Relaxed structures from a DFT study of interstitial H in amorphous InGaZnO4

They can include metastable forms and reference structures, such as a clean host or a free molecule. Learned potentials proposed many of the starting structures, and made any amorphous part.

A periodic cell (Ga24HIn24O96Zn24, charge -1), relaxed in HSE06:
169
Lattice="12.747 0 0 0 12.747 0 0 0 12.747" pbc="T T T"
O 2.78 4.443 0.026
O 6.801 2.97 0.137
O 3.794 7.148 0.091
In 8.668 1.834 0.16
O 10.002 3.421 0.245
In 7.032 10.187 0.193
O 8.234 12.283 0.289
O 6.743 5.759 0.355
O 10.439 6.982 0.368
Zn 5.057 2.087 0.532
O 6.026 8.373 0.602
Ga 9.976 11.512 0.604
In 3.346 11.657 0.644
O 11.28 0.085 0.712
O 9.024 9.649 0.727
In 0.021 3.124 0.786
O 1.037 6.713 1.128
O 1.52 12.627 1.114
Zn 3.874 8.756 1.286
O 12.57 10.285 1.443
O 3.941 0.829 1.548
Zn 3.285 4.016 1.838
Zn 6.948 7.119 1.761
Zn 6.68 4.301 1.867
O 1.686 2.94 2.042
Zn 10.09 4.001 2.069
O 8.191 1.699 2.205
O 5.037 3.273 2.18
Ga 10.342 6.957 2.194
Zn 12.456 12.194 2.173
Ga 2.148 1.182 2.357
O 11.517 2.677 2.382
O 6.957 10.426 2.417
O 3.842 10.471 2.372
In 7.765 12.473 2.518
O 11.282 5.474 2.633
O 9.62 11.458 2.557
O 8.549 7.278 2.759
O 8.343 4.411 2.949
O 3.49 7.696 2.89
In 8.884 9.413 2.916
O 10.898 8.507 2.979
In 1.558 6.871 3.113
Ga 12.371 9.553 3.101
O 6.194 5.958 3.236
Zn 5.046 1.633 3.289
O 0.565 0.844 3.43
Ga 5.377 10.692 3.393
O 2.998 5.144 3.499
O 5.88 12.505 3.633
Ga 4.483 6.39 3.701
O 1.131 8.833 3.922
O 3.167 1.656 4.018
O 11.989 11.125 3.969
Ga 11.916 2.135 4.081
In 8.407 2.572 4.133
Zn 2.866 9.787 4.188
Ga 8.048 5.882 4.288
H 6.688 8.598 4.296
O 8.366 0.288 4.608
In 11.474 5.185 4.689
In 10.075 11.74 4.664
O 6.439 2.066 4.847
O 10.283 3.281 4.802
In 2.319 3.554 4.791
O 0.533 6.314 4.853
O 9.791 6.369 4.929
O 9.052 9.844 4.921
O 4.707 9.871 4.88
Zn 0.36 12.381 4.946
O 0.244 3.432 5.008
O 2.283 11.634 5.037
O 11.269 0.771 5.169
Ga 6.631 0.244 5.409
Ga 3.196 0.433 5.423
O 4.539 6.972 5.419
O 7.726 4.432 5.603
Ga 5.815 8.385 5.622
O 4.056 3.684 5.947
O 7.522 7.075 5.936
Zn 5.965 3.575 5.963
O 4.833 0.041 6.089
In 9.521 8.128 6.074
In 0.56 7.906 6.162
O 11.556 8.926 6.163
O 2.215 1.4 6.644
Zn 3.966 5.602 6.601
Zn 9.604 3.826 6.658
O 2.175 9.106 6.675
Zn 1.847 10.951 6.846
O 10.133 11.693 6.796
O 1.903 4.44 6.943
O 11.427 4.906 6.882
O 0.162 12.032 6.884
Ga 0.174 3.808 7.051
O 7.111 12.234 7.118
Ga 7.414 5.712 7.2
Zn 11.698 10.517 7.176
In 10.878 0.851 7.321
O 5.58 8.796 7.44
O 5.73 4.974 7.463
O 9.303 2.111 7.604
O 12.525 2.113 7.63
Ga 8.59 11.342 7.745
In 3.192 2.875 7.876
O 8.402 9.515 7.877
Ga 1.055 0.625 8.01
O 10.141 7.226 8.006
In 3.656 8.91 8.146
In 5.205 12.396 8.074
O 8.711 4.763 8.178
O 3.46 6.796 8.181
O 0.33 7.155 8.273
O 4.767 1.677 8.458
Ga 11.567 5.969 8.5
O 2.248 11.951 8.471
O 7.074 6.825 8.868
O 0.172 4.474 8.973
Zn 9.975 8.968 8.954
In 1.827 5.732 9.053
O 11.654 9.949 9.076
In 5.138 5.982 9.216
O 4.681 10.688 9.161
O 11.947 0.316 9.276
O 1.797 1.849 9.332
In 6.812 8.922 9.254
O 3.45 4.376 9.367
O 9.383 11.762 9.359
In 8.755 2.862 9.48
In 8.941 6.332 9.697
O 2.195 9.355 9.705
Zn 0.292 8.55 9.757
In 12.573 2.495 9.917
O 6.732 3.279 10.026
O 6.117 0.125 10.101
Ga 5.588 1.898 10.09
Ga 2.067 11.183 10.14
Ga 11.232 11.523 10.075
O 10.698 3.142 10.208
O 10.933 5.975 10.272
O 5.105 7.913 10.487
O 8.913 8.305 10.476
Zn 8.089 12.265 10.72
O 6.937 10.425 10.782
Ga 5.197 11.408 10.839
O 8.607 1.357 10.939
O 1.926 6.732 10.901
Zn 2.526 1.315 11.075
O 8.651 4.79 11.073
O 5.362 5.284 11.141
O 0.478 11.326 11.099
Zn 3.778 4.058 11.228
Zn 3.174 8.383 11.193
O 3.25 12.192 11.17
O 4.293 2.172 11.435
Ga 10.563 4.457 11.507
O 12.349 8.393 11.586
Ga 6.96 4.365 11.669
O 10.524 10.841 11.659
O 0.667 1.886 11.841
In 10.25 8.739 12.008
Ga 5.505 6.941 12.165
O 12.311 4.664 12.26
Zn 0.125 0.048 12.351
Zn 12.275 6.604 12.517
Ga 2.254 6.161 12.624
O 2.648 9.694 12.629
Zn 0.66 9.775 12.568
O 5.284 11.304 12.658

A periodic cell (Ga24HIn24O96Zn24, charge +1), relaxed in r2SCAN:
169
Lattice="12.747 0 0 0 12.747 0 0 0 12.747" pbc="T T T"
O 2.638 4.358 0.017
In 8.726 1.808 0.113
O 6.826 2.943 0.09
O 9.972 3.465 0.214
O 3.774 7.064 0.159
In 7.052 10.171 0.17
O 6.761 5.743 0.317
O 10.398 6.889 0.269
O 8.252 12.263 0.276
Zn 5.113 2.044 0.487
O 11.247 0.161 0.58
O 5.986 8.37 0.577
Ga 10.004 11.508 0.55
In 3.353 11.643 0.64
O 9.058 9.622 0.689
In 0.157 3.217 0.783
O 1.539 12.708 1.009
O 0.986 6.693 1.121
Zn 3.896 8.734 1.286
O 3.99 0.82 1.508
O 12.602 10.448 1.473
Zn 6.989 7.136 1.674
Zn 3.376 4.026 1.765
Zn 6.727 4.26 1.775
Zn 10.117 3.956 2.043
Zn 12.475 12.347 2.008
Ga 10.352 6.919 2.09
O 8.246 1.703 2.178
O 1.762 2.959 2.207
O 5.085 3.262 2.165
Ga 2.202 1.14 2.327
O 11.597 2.678 2.345
O 7.065 10.374 2.389
O 3.888 10.466 2.405
O 9.742 11.47 2.527
In 7.827 12.466 2.485
O 11.262 5.456 2.639
O 8.573 7.277 2.706
O 8.34 4.407 2.892
O 10.989 8.46 2.861
In 9.014 9.405 2.85
O 3.46 7.789 2.953
Ga 12.436 9.562 3.039
In 1.528 6.848 3.097
Zn 5.082 1.576 3.233
O 6.197 6.083 3.204
Ga 5.484 10.657 3.318
O 0.557 0.739 3.381
O 3.018 5.184 3.391
O 5.928 12.461 3.598
Ga 4.467 6.425 3.679
O 1.139 8.803 3.929
O 3.207 1.513 3.963
Ga 11.913 2.136 4.069
In 8.38 2.575 4.116
Zn 2.988 9.643 4.123
Ga 7.994 5.879 4.16
O 11.935 10.797 4.319
In 2.3 3.45 4.519
O 8.372 0.281 4.597
In 11.393 5.249 4.701
O 5.082 9.547 4.709
In 10.061 11.748 4.668
O 6.417 2.033 4.828
O 10.267 3.296 4.785
O 0.507 6.29 4.86
O 9.026 9.806 4.88
Zn 0.375 12.257 4.873
O 0.265 3.414 4.998
O 9.651 6.389 4.995
O 2.344 11.493 4.984
O 11.288 0.747 5.125
H 11.679 9.558 5.325
Ga 6.633 0.208 5.403
Ga 3.206 0.332 5.392
O 4.424 6.904 5.442
O 7.58 4.517 5.5
O 3.936 3.619 5.806
Zn 5.845 3.579 5.84
O 7.301 7.211 5.834
Ga 5.696 8.223 5.848
O 4.839 12.634 6.044
In 9.327 8.15 6.135
O 11.624 8.983 6.149
In 0.691 7.85 6.182
O 2.223 1.335 6.589
Zn 9.622 3.829 6.641
Zn 3.741 5.523 6.567
O 2.277 9.081 6.656
Zn 1.883 10.915 6.822
O 10.148 11.67 6.801
O 0.205 12.025 6.837
O 11.428 4.919 6.853
Ga 0.204 3.827 6.99
O 1.919 4.539 7.023
Ga 7.288 5.678 7.082
O 7.117 12.227 7.121
In 10.887 0.871 7.285
Zn 11.742 10.6 7.308
O 5.603 4.932 7.367
O 5.522 8.849 7.55
O 9.287 2.114 7.554
O 12.545 2.13 7.597
Ga 8.584 11.321 7.732
In 3.177 2.852 7.806
O 8.385 9.473 7.813
Ga 1.073 0.616 7.969
O 8.649 4.785 8.044
O 10.147 7.277 7.956
In 5.18 12.349 8.066
O 3.429 6.788 8.2
O 0.321 7.188 8.253
In 3.612 8.893 8.296
O 4.76 1.654 8.385
O 2.259 11.925 8.447
Ga 11.569 5.981 8.478
O 7.006 6.79 8.766
O 0.124 4.497 8.957
Zn 9.942 8.999 8.965
In 1.815 5.701 9.067
O 11.654 9.914 9.103
O 11.925 0.3 9.238
In 5.095 5.893 9.187
O 4.624 10.683 9.224
O 1.795 1.829 9.3
In 6.796 8.887 9.316
In 8.738 2.856 9.443
O 3.44 4.319 9.371
O 9.372 11.649 9.369
In 8.897 6.307 9.588
Zn 0.283 8.518 9.79
O 2.138 9.354 9.777
In 12.571 2.53 9.882
Ga 5.561 1.902 10.027
O 6.704 3.29 9.958
O 6.104 0.128 10.08
Ga 2.069 11.201 10.133
Ga 11.233 11.524 10.085
O 10.682 3.171 10.171
O 10.9 6.032 10.238
O 8.816 8.283 10.422
O 5.06 7.89 10.503
Zn 8.059 12.255 10.675
O 6.935 10.442 10.775
O 8.627 1.322 10.884
O 1.893 6.737 10.915
Ga 5.181 11.431 10.861
Zn 2.535 1.321 11.05
O 8.628 4.77 10.982
O 5.308 5.242 11.149
O 0.467 11.353 11.088
Zn 3.718 4.02 11.239
O 3.246 12.197 11.183
Zn 3.142 8.37 11.253
O 4.3 2.156 11.413
Ga 10.544 4.489 11.482
Ga 6.946 4.344 11.615
O 12.344 8.416 11.62
O 10.556 10.792 11.649
O 0.711 1.958 11.818
In 10.212 8.682 11.942
Zn 0.114 0.142 12.233
O 12.32 4.682 12.207
Ga 5.468 6.901 12.154
Zn 12.281 6.608 12.452
Ga 2.211 6.126 12.628
Zn 0.627 9.841 12.56
O 2.623 9.672 12.686
O 5.3 11.306 12.682

A periodic cell (Ga24HIn24O96Zn24, charge +1), relaxed in HSE06:
169
Lattice="12.747 0 0 0 12.747 0 0 0 12.747" pbc="T T T"
O 2.683 4.373 0.013
In 8.699 1.818 0.114
O 6.818 2.947 0.081
O 3.776 7.076 0.131
O 9.938 3.466 0.215
In 7.044 10.169 0.166
O 6.744 5.738 0.314
O 10.403 6.92 0.286
O 8.248 12.266 0.281
Zn 5.095 2.047 0.483
Ga 9.995 11.515 0.544
O 11.259 0.139 0.59
O 5.995 8.367 0.569
In 3.361 11.639 0.636
O 9.048 9.634 0.681
In 0.154 3.196 0.775
O 1.555 12.704 1.01
O 1.005 6.669 1.137
Zn 3.899 8.73 1.281
O 3.993 0.806 1.52
O 12.629 10.432 1.487
Zn 6.98 7.122 1.677
Zn 3.359 4.025 1.785
Zn 6.72 4.251 1.764
Zn 10.12 3.964 2.038
Zn 12.494 12.327 2.005
Ga 10.338 6.934 2.102
O 8.232 1.69 2.172
O 1.753 2.946 2.176
O 5.077 3.254 2.155
Ga 2.205 1.143 2.325
O 11.603 2.687 2.34
O 7.066 10.378 2.384
O 3.904 10.464 2.404
O 9.733 11.464 2.528
In 7.833 12.457 2.485
O 11.231 5.469 2.657
O 8.565 7.291 2.706
In 9.011 9.412 2.844
O 8.325 4.397 2.898
O 3.46 7.765 2.941
O 10.979 8.474 2.86
Ga 12.434 9.557 3.047
In 1.533 6.848 3.108
Zn 5.08 1.575 3.236
O 6.192 6.087 3.219
Ga 5.494 10.655 3.324
O 0.562 0.739 3.377
O 3.01 5.173 3.423
O 5.941 12.455 3.603
Ga 4.464 6.421 3.695
O 1.148 8.802 3.916
O 3.2 1.53 3.972
Ga 11.929 2.136 4.056
In 8.391 2.562 4.095
Zn 2.983 9.662 4.096
Ga 7.987 5.866 4.159
O 11.935 10.803 4.314
O 8.38 0.276 4.585
In 2.313 3.452 4.563
In 11.375 5.257 4.706
O 5.087 9.544 4.71
In 10.065 11.746 4.662
O 6.441 2.038 4.824
O 10.255 3.301 4.779
O 0.48 6.316 4.855
O 9.043 9.799 4.872
Zn 0.376 12.26 4.868
O 0.279 3.405 4.993
O 9.636 6.394 4.992
O 2.357 11.508 4.99
O 11.282 0.756 5.11
H 11.687 9.559 5.329
Ga 6.644 0.216 5.394
Ga 3.213 0.346 5.4
O 7.578 4.533 5.516
O 4.422 6.904 5.451
O 3.951 3.61 5.836
Zn 5.861 3.579 5.853
O 7.295 7.225 5.855
Ga 5.688 8.226 5.859
O 4.85 12.66 6.047
In 9.312 8.148 6.127
O 11.638 8.993 6.149
In 0.68 7.847 6.197
O 2.233 1.335 6.603
Zn 9.604 3.831 6.639
Zn 3.756 5.521 6.589
O 2.244 9.08 6.692
O 11.432 4.912 6.844
Zn 1.881 10.925 6.817
O 10.142 11.687 6.792
O 0.2 12.034 6.825
Ga 0.204 3.822 6.987
O 1.92 4.521 7.007
Ga 7.292 5.691 7.092
O 7.123 12.23 7.11
In 10.892 0.878 7.265
Zn 11.733 10.616 7.301
O 5.609 4.956 7.386
O 9.309 2.119 7.572
O 12.544 2.127 7.592
O 5.509 8.835 7.567
Ga 8.586 11.323 7.726
In 3.175 2.848 7.822
O 8.383 9.48 7.81
O 10.144 7.273 7.937
Ga 1.065 0.614 7.969
O 8.647 4.792 8.05
In 5.204 12.364 8.059
O 3.417 6.793 8.217
O 0.316 7.176 8.254
In 3.603 8.896 8.297
O 4.753 1.649 8.403
Ga 11.567 5.971 8.467
O 2.22 11.918 8.457
O 7.02 6.8 8.781
O 0.133 4.488 8.946
Zn 9.943 8.984 8.95
In 1.811 5.697 9.073
O 11.646 9.919 9.094
O 11.916 0.294 9.225
In 5.095 5.928 9.183
O 4.607 10.714 9.198
O 1.785 1.831 9.297
In 6.809 8.878 9.31
O 3.433 4.329 9.361
O 9.362 11.653 9.362
In 8.755 2.844 9.455
In 8.906 6.303 9.588
Zn 0.279 8.524 9.791
O 2.147 9.351 9.784
In 12.57 2.522 9.869
Ga 5.571 1.895 10.031
O 6.729 3.264 9.965
O 6.11 0.122 10.08
Ga 2.066 11.198 10.137
Ga 11.216 11.523 10.072
O 10.691 3.153 10.185
O 10.896 6.004 10.218
O 8.844 8.274 10.421
O 5.068 7.89 10.496
Zn 8.058 12.258 10.674
O 6.922 10.421 10.768
Ga 5.179 11.422 10.844
O 8.633 1.323 10.898
O 1.883 6.72 10.92
Zn 2.537 1.318 11.039
O 8.632 4.775 10.98
O 5.334 5.251 11.121
O 0.469 11.349 11.09
Zn 3.746 4.031 11.225
O 3.243 12.193 11.182
Zn 3.137 8.361 11.256
O 4.303 2.16 11.404
Ga 10.543 4.475 11.483
Ga 6.954 4.343 11.605
O 12.336 8.416 11.62
O 10.549 10.799 11.643
O 0.698 1.957 11.808
In 10.213 8.695 11.948
Ga 5.474 6.905 12.145
Zn 0.117 0.136 12.235
O 12.298 4.677 12.24
Zn 12.278 6.611 12.482
Ga 2.22 6.122 12.631
Zn 0.63 9.841 12.559
O 2.631 9.678 12.69
O 5.295 11.293 12.662

A periodic cell (Ga24HIn24O96Zn24, charge +1), relaxed in r2SCAN:
169
Lattice="12.747 0 0 0 12.747 0 0 0 12.747" pbc="T T T"
O 2.574 9.654 0.009
In 8.796 1.758 0.133
O 6.847 2.915 0.097
In 7.092 10.165 0.148
O 9.984 3.46 0.236
O 3.791 7.055 0.17
O 6.766 5.723 0.325
O 10.423 6.905 0.305
O 8.312 12.219 0.282
Zn 5.126 2.024 0.48
O 5.994 8.365 0.602
Ga 10.143 11.391 0.609
In 3.321 11.654 0.586
O 11.205 0.213 0.659
O 9.055 9.566 0.71
In 0.164 3.215 0.809
O 1.021 6.649 1.125
O 12.059 10.389 1.174
O 1.455 12.521 1.23
Zn 3.933 8.713 1.283
O 3.923 0.816 1.445
Zn 3.407 4.015 1.739
Zn 6.965 7.091 1.698
Zn 6.78 4.208 1.773
Zn 10.136 3.976 2.06
Ga 10.332 6.931 2.121
O 8.24 1.719 2.189
O 1.8 2.962 2.199
O 5.104 3.241 2.161
Zn 12.305 12.442 2.209
Ga 2.184 1.126 2.358
O 11.604 2.7 2.368
O 7.028 10.399 2.352
O 3.869 10.524 2.426
In 7.848 12.477 2.455
O 11.283 5.48 2.639
O 9.674 11.423 2.554
O 8.54 7.243 2.739
O 8.372 4.384 2.91
In 8.908 9.383 2.884
Ga 12.207 9.653 2.862
O 3.623 7.818 3.015
O 10.87 8.455 2.992
In 1.61 6.97 3.072
O 6.229 5.999 3.227
Zn 5.113 1.607 3.255
Ga 5.481 10.719 3.272
O 3.025 5.199 3.356
O 1.081 8.989 3.396
O 0.593 0.925 3.486
O 5.931 12.477 3.603
Ga 4.508 6.327 3.693
Zn 2.45 10.217 3.71
O 12.026 11.203 3.853
O 3.254 1.514 3.964
Ga 11.902 2.216 4.12
In 8.415 2.564 4.149
H 4.592 8.76 4.06
Ga 8.047 5.845 4.185
In 2.305 3.453 4.47
O 5.303 9.299 4.519
O 8.384 0.292 4.592
In 11.495 5.298 4.695
In 10.082 11.73 4.655
O 10.306 3.333 4.79
O 0.573 6.452 4.824
O 6.416 2.031 4.854
O 8.97 9.831 4.904
O 0.287 3.511 5.015
O 9.713 6.355 4.997
O 2.286 11.598 5.018
Zn 0.331 12.445 4.962
O 11.259 0.799 5.157
Ga 6.662 0.216 5.415
Ga 3.235 0.394 5.433
O 7.63 4.471 5.52
O 4.497 6.858 5.453
O 3.924 3.633 5.791
Zn 5.85 3.58 5.863
O 7.414 7.153 5.866
Ga 5.815 8.076 5.939
O 4.845 12.558 6.029
In 9.535 8.161 6.086
O 11.582 8.944 6.11
In 0.551 7.855 6.328
O 2.214 1.345 6.617
Zn 9.687 3.841 6.649
Zn 3.725 5.524 6.585
O 2.19 9.073 6.706
Zn 1.82 10.901 6.843
O 10.152 11.665 6.765
O 11.482 4.958 6.863
O 0.169 12.019 6.853
Ga 0.225 3.834 7.032
O 1.933 4.568 7.074
Ga 7.354 5.633 7.105
O 7.128 12.221 7.113
Zn 11.715 10.504 7.172
In 10.876 0.85 7.325
O 5.638 4.929 7.36
O 5.531 8.895 7.518
O 9.303 2.128 7.555
O 12.547 2.132 7.594
Ga 8.602 11.313 7.718
In 3.179 2.854 7.821
O 8.409 9.477 7.849
Ga 1.042 0.616 8.01
O 10.16 7.232 8.001
O 8.698 4.764 8.08
In 5.203 12.336 8.067
O 3.456 6.797 8.211
In 3.603 8.9 8.285
O 4.777 1.647 8.358
O 0.325 7.153 8.351
Ga 11.572 5.949 8.541
O 2.236 11.927 8.456
O 7.018 6.786 8.763
O 0.137 4.471 8.999
Zn 9.982 8.967 8.955
In 1.835 5.691 9.096
O 11.667 9.94 9.065
O 11.982 0.318 9.248
In 5.119 5.885 9.185
O 4.624 10.673 9.22
O 1.802 1.842 9.322
In 6.832 8.882 9.313
O 9.411 11.783 9.303
O 3.474 4.318 9.369
In 8.747 2.844 9.452
In 8.903 6.302 9.624
Zn 0.276 8.552 9.79
O 2.149 9.361 9.807
In 12.586 2.509 9.934
O 6.704 3.286 9.948
Ga 5.579 1.885 10.011
O 6.106 0.111 10.07
Ga 2.04 11.209 10.14
Ga 11.239 11.531 10.051
O 10.693 3.132 10.204
O 10.899 5.999 10.293
O 8.834 8.28 10.432
O 5.086 7.904 10.518
Zn 8.139 12.229 10.713
O 6.969 10.45 10.763
O 8.602 1.327 10.902
O 1.938 6.728 10.925
Ga 5.21 11.406 10.851
O 8.632 4.746 10.993
Zn 2.541 1.331 11.068
O 5.333 5.243 11.147
O 0.454 11.362 11.12
Zn 3.763 4.007 11.231
O 3.226 12.195 11.19
Zn 3.139 8.371 11.274
O 4.321 2.139 11.4
Ga 10.553 4.465 11.5
Ga 6.955 4.315 11.624
O 12.344 8.382 11.598
O 10.464 10.817 11.577
O 0.738 1.891 11.889
In 10.236 8.688 11.952
O 12.345 4.656 12.21
Ga 5.489 6.898 12.156
Zn 0.103 0.088 12.369
Zn 12.29 6.588 12.478
Ga 2.235 6.1 12.626
Zn 0.578 9.833 12.563
O 2.674 4.337 12.744
O 5.272 11.229 12.67

A periodic cell (Ga24HIn24O96Zn24, charge +1), relaxed in HSE06:
169
Lattice="12.747 0 0 0 12.747 0 0 0 12.747" pbc="T T T"
O 2.585 9.662 0.011
In 8.757 1.78 0.131
O 6.834 2.925 0.086
O 3.793 7.068 0.144
In 7.082 10.164 0.144
O 9.939 3.47 0.235
O 6.751 5.724 0.318
O 10.424 6.941 0.327
O 8.303 12.231 0.285
Zn 5.11 2.029 0.477
O 6.001 8.365 0.596
Ga 10.117 11.42 0.597
In 3.333 11.652 0.583
O 11.216 0.201 0.662
O 9.046 9.589 0.7
In 0.171 3.198 0.802
O 1.043 6.641 1.141
O 12.108 10.399 1.21
O 1.48 12.531 1.212
Zn 3.931 8.709 1.281
O 3.939 0.801 1.467
Zn 6.962 7.082 1.697
Zn 3.394 4.019 1.755
Zn 6.769 4.209 1.764
Zn 10.141 3.987 2.051
Ga 10.317 6.944 2.138
O 8.216 1.711 2.182
O 1.797 2.951 2.182
O 5.097 3.235 2.152
Zn 12.328 12.388 2.192
O 7.031 10.405 2.346
Ga 2.185 1.125 2.355
O 11.616 2.72 2.359
O 3.88 10.521 2.43
In 7.851 12.475 2.456
O 9.669 11.43 2.551
O 11.26 5.495 2.656
O 8.53 7.262 2.743
O 8.36 4.382 2.912
In 8.912 9.398 2.875
Ga 12.214 9.644 2.884
O 3.617 7.801 3.011
O 10.86 8.47 2.988
In 1.609 6.969 3.087
O 6.222 6.005 3.236
Zn 5.104 1.602 3.254
Ga 5.49 10.715 3.272
O 3.021 5.191 3.384
O 1.087 8.981 3.419
O 0.588 0.911 3.465
O 5.944 12.466 3.611
Ga 4.504 6.325 3.705
Zn 2.46 10.214 3.712
O 12.012 11.187 3.876
O 3.242 1.525 3.973
Ga 11.912 2.212 4.1
In 8.415 2.562 4.126
H 4.606 8.756 4.065
Ga 8.041 5.84 4.186
In 2.314 3.453 4.494
O 5.31 9.294 4.52
O 8.39 0.296 4.581
In 11.486 5.294 4.698
In 10.079 11.735 4.651
O 6.432 2.036 4.847
O 10.296 3.328 4.778
O 0.554 6.464 4.826
O 8.99 9.827 4.894
O 0.297 3.5 5.006
O 9.709 6.358 4.989
O 2.299 11.603 5.018
Zn 0.326 12.445 4.951
O 11.259 0.806 5.144
Ga 6.67 0.225 5.407
Ga 3.237 0.4 5.439
O 7.629 4.481 5.527
O 4.499 6.858 5.459
O 3.929 3.627 5.811
Zn 5.858 3.583 5.87
O 7.415 7.157 5.878
Ga 5.817 8.071 5.949
O 4.852 12.587 6.035
In 9.547 8.157 6.069
O 11.582 8.934 6.134
In 0.544 7.853 6.338
O 2.222 1.341 6.63
Zn 9.674 3.837 6.645
Zn 3.736 5.52 6.603
O 2.169 9.072 6.731
Zn 1.822 10.91 6.835
O 10.144 11.683 6.76
O 0.165 12.019 6.841
O 11.486 4.947 6.855
Ga 0.227 3.828 7.028
O 1.933 4.553 7.072
Ga 7.361 5.641 7.112
O 7.132 12.225 7.103
Zn 11.702 10.515 7.17
In 10.884 0.857 7.304
O 5.644 4.949 7.372
O 5.521 8.872 7.533
O 9.327 2.131 7.577
O 12.548 2.128 7.589
Ga 8.603 11.316 7.717
In 3.172 2.848 7.833
O 8.402 9.486 7.85
Ga 1.034 0.608 8.008
O 10.158 7.222 7.987
O 8.698 4.766 8.082
In 5.222 12.352 8.061
O 3.448 6.8 8.225
O 0.323 7.141 8.35
In 3.596 8.901 8.283
O 4.765 1.643 8.377
Ga 11.572 5.94 8.532
O 2.203 11.918 8.463
O 7.032 6.789 8.776
Zn 9.979 8.954 8.942
O 0.141 4.463 8.992
In 1.831 5.684 9.098
O 11.659 9.939 9.062
O 11.971 0.311 9.232
In 5.121 5.914 9.18
O 4.611 10.701 9.193
O 1.79 1.839 9.318
In 6.847 8.871 9.311
O 9.4 11.771 9.308
O 3.469 4.325 9.358
In 8.762 2.84 9.462
In 8.913 6.298 9.621
Zn 0.273 8.551 9.794
O 2.159 9.358 9.809
In 12.583 2.5 9.918
Ga 5.583 1.88 10.017
O 6.722 3.263 9.952
Ga 11.229 11.527 10.041
O 6.109 0.107 10.07
Ga 2.04 11.204 10.144
O 10.702 3.114 10.222
O 10.896 5.972 10.276
O 8.86 8.27 10.433
O 5.099 7.902 10.51
Zn 8.128 12.24 10.706
O 6.956 10.431 10.758
Ga 5.207 11.397 10.833
O 8.604 1.334 10.911
O 1.931 6.712 10.926
O 8.633 4.75 10.985
Zn 2.54 1.325 11.056
O 5.353 5.252 11.122
O 0.458 11.362 11.116
Zn 3.784 4.018 11.219
O 3.225 12.19 11.19
Zn 3.134 8.364 11.275
O 4.319 2.143 11.394
Ga 10.553 4.452 11.503
Ga 6.96 4.318 11.61
O 12.338 8.383 11.604
O 10.48 10.82 11.586
O 0.728 1.898 11.876
In 10.236 8.702 11.959
Ga 5.494 6.905 12.146
O 12.321 4.658 12.252
Zn 0.105 0.088 12.363
Zn 12.283 6.595 12.519
Ga 2.242 6.101 12.627
Zn 0.579 9.839 12.562
O 5.271 11.223 12.65
O 2.708 4.352 12.742
